Relaxed surfaces of CuGe2P3 (Cc)

Miller indices refer to the conventional cell with roughly a = 6.6 Å, b = 11.5 Å, c = 6.6 Å, beta = 109.2°. A slab's termination, or an adsorbate's site, needn't be the most stable one. Unless it was free, the lattice is the bulk crystal's, which may come from another functional.

A (023) slab (24 Cu, 48 Ge and 72 P atoms), relaxed in r2SCAN+rVV10 with the first 52 atoms held:
144
Lattice="13.0322 0 0 -1.1105 18.0567 0 0 0 25.7666" pbc="T T F"
P 0.076 14.291 10.933
P 6.592 14.291 10.933
Ge 5.474 12.229 10.97
Ge 11.99 12.229 10.97
Cu 1.108 4.113 11.337
Cu 7.624 4.113 11.337
P 2.148 6.097 11.258
P 8.664 6.097 11.258
P 3.191 16.015 11.486
P 9.707 16.015 11.486
Cu 2.181 14.002 11.649
Cu 8.697 14.002 11.649
P 5.375 7.991 11.851
P 11.891 7.991 11.851
Ge 4.4 5.909 11.954
Ge 10.916 5.909 11.954
P -0.037 17.848 12.248
P 6.479 17.848 12.248
Ge 5.339 15.789 12.253
Ge 11.855 15.789 12.253
P 2.26 9.668 12.534
P 8.776 9.668 12.534
Ge 1.007 7.673 12.584
Ge 7.523 7.673 12.584
P 4.444 1.551 12.865
P 10.96 1.551 12.865
Ge 2.216 17.546 12.902
Ge 8.732 17.546 12.902
P 5.406 11.414 13.19
P 11.922 11.414 13.19
Cu 4.366 9.43 13.268
Cu 10.882 9.43 13.268
P 1.043 3.276 13.418
P 7.559 3.276 13.418
Cu 0.034 1.262 13.581
Cu 6.55 1.262 13.581
P 2.117 13.308 13.783
P 8.633 13.308 13.783
Ge 1.142 11.226 13.885
Ge 7.658 11.226 13.885
Ge 3.192 3.05 14.184
Ge 9.708 3.05 14.184
P 4.332 5.109 14.179
P 10.848 5.109 14.179
Ge 4.265 12.99 14.516
Ge 10.781 12.99 14.516
P 5.518 14.986 14.466
P 12.034 14.986 14.466
Ge 0.068 4.807 14.833
Ge 6.584 4.807 14.833
P 1.186 6.868 14.797
P 7.702 6.868 14.797
P -0.063 3.973 6.821
P 7.701 13.803 7.204
P 1.205 13.869 7.175
Ge 0.175 1.791 7.367
P 9.739 5.644 7.46
P 3.134 5.468 7.637
P 4.443 15.494 7.799
P 10.93 15.473 7.824
Cu 1.831 3.655 8.068
P 6.559 7.267 8.147
Cu 6.895 12.011 8.102
Cu 0.404 12.079 8.077
Cu 8.955 3.796 8.27
Ge 11.81 5.216 8.407
Ge 3.133 13.799 8.382
Ge 9.635 13.761 8.4
P -0.126 7.245 8.533
P 7.699 17.139 8.647
P 1.165 17.154 8.626
Ge 5.135 5.655 8.712
Ge 0.008 15.162 8.718
Ge 6.536 15.159 8.718
P 3.239 9.002 8.823
P 9.732 9.047 8.833
Ge 8.709 6.98 9.041
Ge 2.107 6.997 9.054
P 5.46 0.775 9.165
P 12.038 0.81 9.287
Cu 3.292 16.8 9.33
Cu 9.826 16.836 9.328
Cu 5.313 8.526 9.62
P -0.084 10.645 9.604
P 6.376 10.565 9.612
Cu 11.775 8.722 9.732
Ge 1.2 0.516 10.048
Ge 7.602 0.492 9.969
P 2.174 2.623 9.991
P 8.627 2.576 10.003
Ge 2.135 10.389 10.26
Ge 8.603 10.389 10.271
P 3.237 12.509 10.34
P 9.741 12.493 10.355
Ge 4.371 2.24 10.584
Ge 10.827 2.308 10.642
P 5.524 4.337 10.63
P 12.014 4.336 10.619
P 2.176 16.668 15.005
P 8.655 16.796 15.124
P 10.819 8.489 15.327
Cu 1.093 14.658 15.327
P 4.434 8.566 15.369
Cu 7.697 14.682 15.358
Cu 3.301 6.578 15.634
P 6.721 0.442 15.691
Cu 9.76 6.44 15.676
Ge 10.897 16.646 15.748
P 0.096 0.64 15.804
Ge 4.36 16.559 15.82
P 1.115 10.228 16.079
P 7.682 10.434 16.097
Ge -0.104 8.158 16.219
Ge 6.599 8.351 16.188
Ge 2.312 0.207 16.387
P 3.385 2.279 16.386
P 9.922 2.397 16.436
Cu 5.569 2.08 16.567
Ge 3.394 10.11 16.733
P 10.822 12.076 16.663
P 4.445 12.271 16.742
Ge 8.773 0.184 16.797
Cu 12.12 2.394 16.761
Cu -0.054 11.874 16.934
Cu 6.658 12.228 16.922
P 6.597 3.986 17.004
Ge 9.818 9.915 16.954
P 0.188 4.356 17.125
Ge 8.862 4.391 17.138
P 1.262 13.53 17.394
Ge 9.581 13.9 17.452
P 7.42 14.202 17.638
P 3.671 5.512 17.66
Ge 0.236 15.438 17.699
P 2.483 7.215 17.892
P 10.957 15.784 17.928
Ge 2.269 3.583 18.04
P 9.263 6.471 17.995
P 3.766 16.134 18.087
Ge 0.202 6.587 18.237
P 7.228 7.374 18.263
Ge 3.348 13.703 18.409
P 1.767 17.089 18.384
Ge 5.837 5.429 18.73

A (100) slab (8 Cu, 16 Ge and 24 P atoms), relaxed in r2SCAN+rVV10 with the first 24 atoms held:
48
Lattice="6.5289 0 0 0 11.3143 0 0 0 24.3137" pbc="T T F"
Ge 1.108 4.728 10.147
Ge 4.372 6.587 10.147
Cu 1.116 0.957 10.256
Ge 4.338 2.802 10.277
Ge 1.073 8.512 10.277
Cu 4.38 10.358 10.256
P 3.255 0.88 10.932
P 6.519 10.434 10.932
P 0.065 2.794 10.991
P 3.329 8.52 10.991
P 3.273 4.728 11.09
P 0.008 6.587 11.09
Ge 3.301 0.929 13.224
Ge 0.036 10.385 13.224
Cu 3.309 4.701 13.332
Cu 0.044 6.614 13.332
Ge 0.001 2.855 13.354
Ge 3.266 8.46 13.354
P 5.447 4.777 14.009
P 2.183 6.537 14.009
P 2.257 2.863 14.068
P 5.522 8.452 14.068
P 5.465 0.93 14.167
P 2.201 10.385 14.167
Ge 2.223 2.788 6.846
Ge 5.488 8.526 6.846
Ge 5.482 0.9 7.045
Ge 2.218 10.415 7.045
Cu 5.48 4.69 7.645
Cu 2.216 6.624 7.645
P 1.168 4.683 7.838
P 4.432 6.631 7.838
P 4.384 2.792 7.94
P 1.12 8.522 7.94
P 1.126 0.976 7.989
P 4.39 10.338 7.989
Ge 5.471 4.682 16.345
Ge 2.206 6.632 16.345
Cu 5.494 0.989 16.39
Ge 2.287 2.879 16.449
Ge 5.552 8.436 16.449
Cu 2.23 10.326 16.39
P 1.133 0.896 16.786
P 4.398 10.418 16.786
P 4.446 2.818 17.292
P 1.124 4.744 17.298
P 4.389 6.571 17.298
P 1.181 8.496 17.292

A (15-2) slab (12 Cu, 24 Ge and 36 P atoms), relaxed in r2SCAN+rVV10 with the first 26 atoms held:
72
Lattice="9.9618 0 0 -2.0903 12.3338 0 0 0 25.1419" pbc="T T F"
Cu 1.985 3.206 10.673
P 6.96 12.211 10.77
Cu 8.37 2.006 10.959
P 3.445 10.933 10.997
Ge 4.792 0.82 11.326
P -0.171 9.655 11.318
Ge -0.815 11.84 11.569
P 6.301 8.47 11.729
Ge 5.6 10.646 11.899
P 2.762 7.348 11.978
Ge 1.949 9.557 12.208
P -0.901 6.223 12.289
Cu 8.411 8.357 12.522
P 5.515 5.029 12.619
P 2 3.751 12.847
Cu 4.834 7.157 12.808
P 8.345 2.472 13.168
Ge 1.256 5.971 13.176
Ge 7.701 4.658 13.418
P 4.855 1.287 13.579
Ge 4.155 3.463 13.749
P 1.316 0.166 13.827
Ge 0.504 2.375 14.058
P 5.525 11.374 14.139
Cu 6.966 1.175 14.372
P 1.979 10.18 14.469
P 4.171 1.553 6.786
P 0.402 0.583 7.391
P 4.876 11.531 7.555
Cu 3.64 3.397 7.795
Ge 6.177 1.276 7.998
Ge 8.918 2.316 8.128
P 7.694 9.192 8.126
Ge 2.66 0.419 8.215
P 4.075 8.218 8.464
P 1.229 10.538 8.468
Ge 6.985 11.336 8.544
P 0.508 6.955 8.71
Cu 3.382 10.376 8.829
P 6.962 5.751 9.051
Cu -0.234 9.081 9.15
Ge 6.193 7.974 9.426
P 3.345 4.622 9.544
Ge 2.632 6.848 9.661
P -0.104 3.407 9.892
Ge -0.846 5.604 10.002
P 6.268 2.181 10.172
Ge 5.507 4.441 10.338
P 2.627 1.088 10.487
Cu 3.388 0 14.732
P -1.463 8.866 14.708
P 4.959 7.684 15.009
Ge 7.699 11.052 14.998
Ge 4.133 9.797 15.286
P 1.296 6.465 15.463
P 7.551 5.359 15.675
Cu 3.476 6.232 15.718
Ge 0.704 8.718 15.714
P 4.083 4.117 15.982
Cu -0.271 5.015 16.047
Ge 6.994 7.628 16.174
P 0.505 2.968 16.334
P 6.857 1.842 16.572
P 3.131 0.739 16.879
Ge 9.029 1.252 16.991
Ge 5.277 0.214 17.12
Ge 6.144 4.137 17.211
P 7.595 11.414 17.287
Cu -0.126 11.286 17.447
Ge 2.644 2.956 17.536
P 3.47 10.277 17.539
P 1.338 9.59 17.799

A (112) slab (20 Cu, 40 Ge and 60 P atoms), relaxed in r2SCAN+rVV10 with the first 44 atoms held:
120
Lattice="13.0565 0 0 1.0474 14.5275 0 0 0 26.1573" pbc="T T F"
Ge 6.292 6.527 11.003
Ge 12.82 6.527 11.003
P 0.749 4.395 11.198
P 7.278 4.395 11.198
Ge 5.162 12.951 11.397
Ge 11.691 12.951 11.397
P 6.269 10.882 11.585
P 12.797 10.882 11.585
P 4.155 2.739 11.898
P 10.683 2.739 11.898
Ge 2.976 4.716 11.863
Ge 9.504 4.716 11.863
P 2.94 9.208 12.271
P 9.468 9.208 12.271
Cu 1.852 11.186 12.271
Cu 8.38 11.186 12.271
Cu 6.25 3.058 12.677
Cu 12.779 3.058 12.677
P 0.796 1.093 12.768
P 7.324 1.093 12.768
Ge 5.092 9.447 13.05
Ge 11.62 9.447 13.05
P 6.203 7.386 13.201
P 12.731 7.386 13.201
Ge 3.04 1.414 13.399
Ge 9.568 1.414 13.399
P 5.073 13.81 13.594
P 11.601 13.81 13.594
Ge 1.91 7.838 13.793
Ge 8.439 7.838 13.793
P 3.017 5.769 13.981
P 9.545 5.769 13.981
P 1.951 12.154 14.294
P 8.479 12.154 14.294
Ge 7.299 14.13 14.259
Ge 13.828 14.13 14.259
P 6.216 4.095 14.667
P 12.744 4.095 14.667
Cu 5.128 6.073 14.668
Cu 11.657 6.073 14.668
Cu 4.046 12.473 15.073
Cu 10.574 12.473 15.073
P 5.119 10.507 15.165
P 11.648 10.507 15.165
P 2.058 4.574 7.393
P 8.618 4.569 7.399
Ge 8.631 14.523 7.417
P 10.508 13.195 7.47
P 7.379 11.096 7.728
P 0.82 11.23 7.908
P 5.362 2.926 8.018
P 11.915 2.908 8.041
Cu 1.314 6.481 8.113
Cu 7.884 6.485 8.121
Cu 12.552 12.984 8.225
Cu 6.793 13.102 8.373
P 4.1 9.43 8.539
P 10.559 9.421 8.607
Ge 9.499 11.453 8.642
Ge 3.952 4.502 8.656
Ge 10.518 4.497 8.666
Ge 0.892 3.4 9.027
Ge 7.367 3.471 9.009
Ge 2.803 11.176 8.998
P 2 1.375 9.05
P 8.519 1.419 9.178
Ge 12.635 9.918 9.397
Ge 6.195 9.961 9.384
P 0.829 7.968 9.583
P 7.372 7.966 9.597
Cu 4.106 1.992 9.745
Cu 10.662 1.94 9.761
P 12.721 14.427 9.907
P 6.197 14.488 9.945
Cu 3.004 8.218 10.199
Cu 9.542 8.19 10.225
P 4.051 6.177 10.342
P 10.581 6.163 10.352
Ge 0.86 0.143 10.587
Ge 7.376 0.044 10.686
P 9.459 12.48 10.824
P 2.929 12.564 10.847
Ge 1.851 4.328 15.313
P 2.977 2.302 15.521
P 9.519 2.336 15.544
Ge 8.37 4.385 15.477
Ge 0.814 10.858 15.83
Ge 7.331 10.855 15.835
P 8.358 8.723 15.986
P 1.917 8.769 15.966
Ge 11.77 2.623 16.161
Ge 5.192 2.67 16.185
P 6.259 0.593 16.38
P 12.867 0.58 16.402
Cu 8.434 0.78 16.633
P 11.706 7.12 16.736
Ge 4.136 9.052 16.747
Ge 10.55 9.125 16.737
P 5.279 6.973 16.791
Cu 0.78 7.253 17.036
Cu 7.476 7.008 17.081
P 10.738 13.596 17.149
P 4.087 13.738 17.094
Cu 1.874 1.205 17.174
P 1.814 5.382 17.44
P 8.406 5.064 17.709
Ge 10.659 5.411 17.701
Ge 4.044 5.422 17.872
Ge 3.095 11.918 17.911
P 13.847 11.641 18.019
P 7.238 11.682 18.018
Ge 9.582 11.883 17.992
Ge 6.241 13.897 18.141
Ge 12.877 13.865 18.198
Ge 1.078 3.379 18.332
P 11.751 3.409 18.404
P 4.683 3.29 18.502
P 4.317 10.198 18.695
P 10.662 10.08 18.778
P 2.837 2.175 19.127

A (241) slab (24 Cu, 48 Ge and 72 P atoms), relaxed in r2SCAN+rVV10 with the first 52 atoms held:
144
Lattice="14.5652 0 0 -0.9925 16.8529 0 0 0 25.2514" pbc="T T F"
P 7.725 5.747 10.774
Ge -0.032 6.948 10.774
P 7.229 14.173 10.774
Ge -0.528 15.375 10.774
P 6.272 2.192 11.039
P 5.776 10.619 11.039
Ge 13.072 3.5 11.065
Ge 12.575 11.926 11.065
P 4.276 7.235 11.266
P 3.78 15.661 11.266
Ge 11.529 0.027 11.481
Ge 11.033 8.454 11.481
P 2.848 3.821 11.655
P 2.352 12.247 11.655
Cu 9.608 5.036 11.76
Cu 9.112 13.463 11.76
P 1.315 0.318 12.049
P 0.818 8.745 12.049
Cu 8.168 1.553 12.087
Cu 7.671 9.979 12.087
P 13.922 5.296 12.34
P 13.425 13.723 12.34
Ge 6.162 6.517 12.372
Ge 5.666 14.944 12.372
P 12.589 1.806 12.626
Ge 4.832 3.007 12.625
P 12.093 10.232 12.626
Ge 4.336 11.434 12.625
P 10.64 6.678 12.891
Ge 2.874 7.986 12.917
P 10.144 15.104 12.891
Ge 2.378 16.412 12.917
P 9.14 3.294 13.117
P 8.644 11.72 13.117
Ge 1.332 4.513 13.333
Ge 0.836 12.939 13.333
P 7.216 8.306 13.507
P 6.72 16.733 13.507
Cu 14.472 1.096 13.612
Cu 13.976 9.522 13.612
P 5.682 4.804 13.9
Cu 12.535 6.039 13.939
P 5.186 13.23 13.9
Cu 12.039 14.465 13.939
P 4.221 1.355 14.192
Ge 11.026 2.576 14.224
P 3.724 9.782 14.192
Ge 10.53 11.003 14.224
P 2.392 6.292 14.478
Ge 9.2 7.493 14.477
P 1.896 14.718 14.478
Ge 8.704 15.919 14.477
P 11.241 0.941 7.368
P 12.489 12.849 7.389
P 11.644 10.859 7.504
P 9.412 15.709 7.53
Ge 1.756 16.509 7.604
P 9.334 5.915 7.703
P 8.453 3.836 7.918
Ge 3.216 3.694 8.013
Ge 0.915 8.564 7.996
P 7.491 10.955 7.974
Ge 2.399 12.102 7.968
Ge 4.196 15.589 7.995
P 6.92 0.177 8.132
P 6.547 8.959 8.293
Cu 0.059 12.962 8.275
Ge 11.721 5.657 8.433
P 4.943 5.099 8.451
P 4.363 13.277 8.483
Cu 13.094 1.144 8.632
Cu 0.984 4.519 8.565
Cu 13.122 9.403 8.563
Ge 11.06 14.307 8.655
P 2.838 9.882 8.849
Ge 10.163 2.391 8.935
Ge 9.733 10.892 8.933
P 3.491 1.51 9
P 1.513 6.58 9.129
P 0.985 14.81 9.125
Ge 8.178 7.453 9.191
Ge 7.695 15.931 9.192
P -0.081 2.736 9.356
P -0.461 11.159 9.457
Ge 6.68 4.027 9.556
Ge 6.261 12.342 9.58
P 12.461 7.621 9.771
Cu 4.794 8.999 9.83
P 12.089 16.122 9.804
Cu 5.361 0.499 9.872
Cu 3.349 5.472 10.126
P 11.061 4.196 10.201
P 10.459 12.704 10.248
Cu 2.839 13.851 10.158
P 9.519 0.806 10.545
Ge 1.823 1.992 10.522
P 9.136 9.212 10.489
Ge 1.41 10.415 10.599
P 1.001 2.679 14.68
Ge 7.761 4.064 14.814
P 0.399 11.199 14.787
Ge 7.26 12.469 14.776
P 12.959 16.205 14.801
P 13.507 7.734 14.876
Ge 6.202 0.596 15.2
Ge 5.692 8.942 15.268
P 11.542 12.741 15.267
P 12.188 4.332 15.448
Cu 4.318 5.713 15.493
Cu 3.773 13.978 15.527
P 10.674 0.795 15.825
P 10.145 9.27 15.785
Cu 2.218 10.425 15.845
Cu 2.847 2.09 15.85
Ge 0.114 15.332 15.986
P 8.77 5.822 16.071
Ge 0.785 7.002 16.082
P 8.139 14.26 16.067
P 6.894 2.511 16.399
Ge 14.221 3.408 16.397
P 6.622 10.884 16.378
Ge 13.399 11.832 16.396
P 3.058 4.222 16.628
Cu 8.851 1.583 16.731
Cu 6.835 6.594 16.744
Ge 12.08 8.092 16.657
P 4.365 15.923 16.695
Ge 11.798 16.692 16.686
P 4.872 7.512 16.821
Cu 8.816 10.738 16.854
P 2.871 12.338 16.884
P 1.686 0.506 17.038
Cu 6.132 14.605 17.027
Ge 10.022 12.999 17.064
P 1.053 9.056 17.234
Ge 10.944 5.465 17.272
Ge 5.038 12.451 17.364
P 1.1 4.989 17.485
P -0.814 13.859 17.683
P 14.319 1.403 17.826
Ge 4.678 2.915 17.806
P 13.59 9.771 17.757
P 11.68 14.672 18.049
Ge 3.904 0.448 18.057

A (221) slab (20 Cu, 40 Ge and 60 P atoms), relaxed in r2SCAN+rVV10 with the first 44 atoms held:
120
Lattice="6.5283 0 0 -2.2656 30.9728 0 0 0 25.4047" pbc="T T F"
P 4.646 6.627 10.89
Cu 1.339 9.564 10.936
P 3.513 22.113 10.89
Cu 0.206 25.051 10.936
P 5.721 3.048 11.275
Ge 2.42 6.034 11.33
P 4.588 18.534 11.275
Ge 1.287 21.52 11.33
Ge 3.485 2.372 11.59
P -0.857 14.858 11.566
Ge 2.352 17.859 11.59
P -1.989 30.344 11.566
P 0.251 11.317 11.854
P -0.881 26.804 11.854
Ge 3.427 14.28 11.976
Ge 2.294 29.766 11.976
P 1.24 7.768 12.279
P 0.108 23.255 12.279
Ge 4.627 10.744 12.434
Ge 3.494 26.23 12.434
P 2.379 4.118 12.717
P 1.246 19.604 12.717
Cu 5.674 7.124 12.821
Cu 4.541 22.611 12.821
P 3.574 0.592 13.138
P 2.442 16.078 13.138
Cu 0.267 3.529 13.184
Cu -0.866 19.016 13.184
P 3.517 12.499 13.524
P 2.384 27.985 13.524
Ge 1.348 -0.001 13.578
Ge 0.215 15.485 13.578
P 4.6 8.822 13.814
Ge 1.281 11.824 13.838
P 3.467 24.309 13.814
Ge 0.148 27.31 13.838
P 5.708 5.282 14.102
P 4.575 20.768 14.102
Ge 2.355 8.245 14.224
Ge 1.223 23.731 14.224
P 0.169 1.733 14.527
P -0.964 17.22 14.527
Ge 3.555 4.709 14.682
Ge 2.422 20.195 14.682
Ge 3.333 30.001 7.176
P 1.432 26.294 7.25
P 3.714 7.205 7.403
P 2.025 24.125 7.371
Ge 1.254 7.055 7.627
Ge -0.116 22.82 7.566
P 4.286 5.066 7.671
P 3.639 18.986 7.884
P 5.853 1.142 8.012
P 4.271 16.94 8.137
Ge -0.753 26.407 8.078
P -0.887 12.704 8.345
Ge 0.791 11.12 8.418
P -1.989 28.267 8.618
Cu 2.702 3.835 8.712
Cu 1.548 19.354 8.667
Cu 4.03 0.108 8.909
P 0.373 8.894 8.979
Cu 2.675 15.634 9.023
Ge 3.546 11.911 9.08
P -1.007 24.417 9.121
Ge 2.434 27.389 9.138
Ge 4.631 8.313 9.286
P 0.249 21.035 9.261
P 1.27 5.401 9.357
Ge 3.262 23.935 9.382
P 2.566 1.775 9.571
P 1.288 17.319 9.557
Ge 5.513 4.854 9.679
Ge 4.533 20.246 9.678
P 2.34 13.692 9.996
P 1.198 29.208 9.952
Ge 0.3 1.278 10.099
Ge -0.952 16.803 10.123
Cu 0.132 13.089 10.417
P 3.488 10.042 10.475
P 2.284 25.618 10.601
Cu -0.904 28.65 10.562
P 0.027 13.569 14.857
P -0.831 29.08 14.992
Cu 4.574 1.123 15.119
Cu 3.505 16.445 15.119
P 0.194 25.511 15.35
P 1.482 10.07 15.417
Cu 4.461 12.909 15.502
Cu 3.569 28.434 15.481
P 2.383 6.434 15.741
P 1.189 21.905 15.722
Ge 5.733 9.433 15.896
Ge 4.465 24.927 15.948
P 2.428 18.281 15.998
Ge 0.115 5.874 16.148
P 3.449 2.811 16.175
Ge -1.089 21.321 16.193
P 3.215 30.464 16.307
Ge 0.189 17.823 16.447
P 3.214 14.548 16.485
Ge 1.128 2.26 16.557
Cu 1.826 26.235 16.583
Ge 0.926 14.155 16.939
Ge 0.385 29.861 16.937
Cu 2.576 11.348 16.951
P 5.076 11.358 17.049
Cu 2.74 22.584 17.054
P 3.848 26.81 17.078
Cu 3.952 6.726 17.238
P 5.935 7.679 17.435
P 4.788 23.168 17.464
P 0.632 0.159 17.58
Ge 4.208 16.244 17.644
P 0.112 4.076 17.667
P -0.865 19.506 17.67
Ge 4.294 4.327 17.849
P 0.515 12.063 17.96
P -0.001 16.045 17.984
Ge 3.409 18.662 18.204

A (110) slab (8 Cu, 16 Ge and 24 P atoms), relaxed in r2SCAN+rVV10 with the first 18 atoms held:
48
Lattice="6.5283 0 0 2.1435 12.8807 0 0 0 24.9515" pbc="T T F"
P 5.721 0.126 10.751
Ge 4.557 5.824 10.811
P 6.793 6.566 10.751
Ge 5.629 12.264 10.811
P 4.646 3.614 11.639
P 5.718 10.055 11.639
Ge 2.42 2.905 11.845
Ge 3.492 9.346 11.845
P 2.379 0.625 12.476
P 3.451 7.065 12.476
Cu 1.339 6.351 12.708
Cu 2.411 12.791 12.708
P 1.24 4.199 13.339
P 2.312 10.64 13.339
Cu 5.674 3.407 13.622
Cu 6.745 9.847 13.622
P 5.708 1.233 14.18
P 6.78 7.673 14.18
P 7.694 12.807 7.074
Cu 6.132 11.291 7.685
P 4.781 1.918 7.81
Cu 4.399 4.098 7.891
P 5.519 9.241 7.933
Cu 3.75 8.113 8.538
Cu 2.705 1.889 8.6
P 4.584 12.534 8.722
Ge 1.068 5.325 8.824
P 3.419 5.897 8.758
Ge 2.313 11.88 8.961
P 2.383 9.503 9.661
P 1.315 3.112 9.774
Ge 5.643 2.304 9.934
Ge 6.651 8.78 9.887
Ge 3.523 0.629 14.524
Ge 4.618 6.949 14.576
P 5.576 11.2 15.036
P 4.617 4.657 15.157
Ge 2.374 3.996 15.369
Ge 3.385 10.387 15.394
P 2.433 1.791 16.213
Ge 6.615 1.343 16.312
Ge 1.242 7.384 16.27
P 3.537 8.177 16.286
Ge 7.001 10.637 16.705
P 1.326 5.159 17.095
P 2.41 11.82 17.061
Ge 5.708 3.995 17.246
P 6.557 8.709 17.739

A (041) slab (8 Cu, 16 Ge and 24 P atoms), relaxed in r2SCAN+rVV10 with the first 18 atoms held:
48
Lattice="6.5161 0 0 1.037 13.5669 0 0 0 24.1363" pbc="T T F"
P 5.406 0.968 10.159
Ge 1.142 0.341 10.514
P 6.592 4.595 10.623
Cu 2.181 3.882 10.92
P 1.149 8.172 11.027
Cu 3.255 7.482 11.373
P 2.111 11.761 11.507
Ge 4.363 11.084 11.751
P 2.117 1.876 11.924
Ge 4.265 1.131 12.212
P 3.191 5.412 12.238
Ge 5.339 4.708 12.616
P 4.295 8.931 12.73
Ge 6.547 8.304 13.085
P 5.481 12.558 13.194
Cu 1.071 11.845 13.491
P 5.518 2.568 13.598
Cu 1.108 1.878 13.944
Ge 2.317 2.339 7.126
P 6.752 3.725 7.235
P 0.916 5.853 7.557
Ge 1.161 12.509 7.739
P 1.893 10.291 7.911
P 2.119 0.22 8.363
Ge 3.022 5.687 8.507
Cu 3.87 9.583 8.672
Cu 5.368 13.074 8.838
P 3.292 3.504 8.982
Ge 5.573 3.141 9.192
P 4.213 7.475 9.256
Ge 6.392 6.676 9.586
P 5.29 10.977 9.638
Ge 0.963 10.292 9.989
P 6.53 6.17 14.053
Ge 2.289 5.535 14.382
P 1.207 9.747 14.421
P 2.082 13.429 14.791
Ge 3.369 9.016 14.912
Ge 4.187 12.62 15.216
P 1.808 3.465 15.394
Ge 4.644 2.716 15.786
Cu 5.313 5.688 15.848
P 3.393 6.876 15.915
Cu 6.328 10.395 15.96
P 4.186 10.615 16.41
Ge 7.252 12.601 16.426
P 4.366 0.491 16.646
P 6.55 3.954 16.671
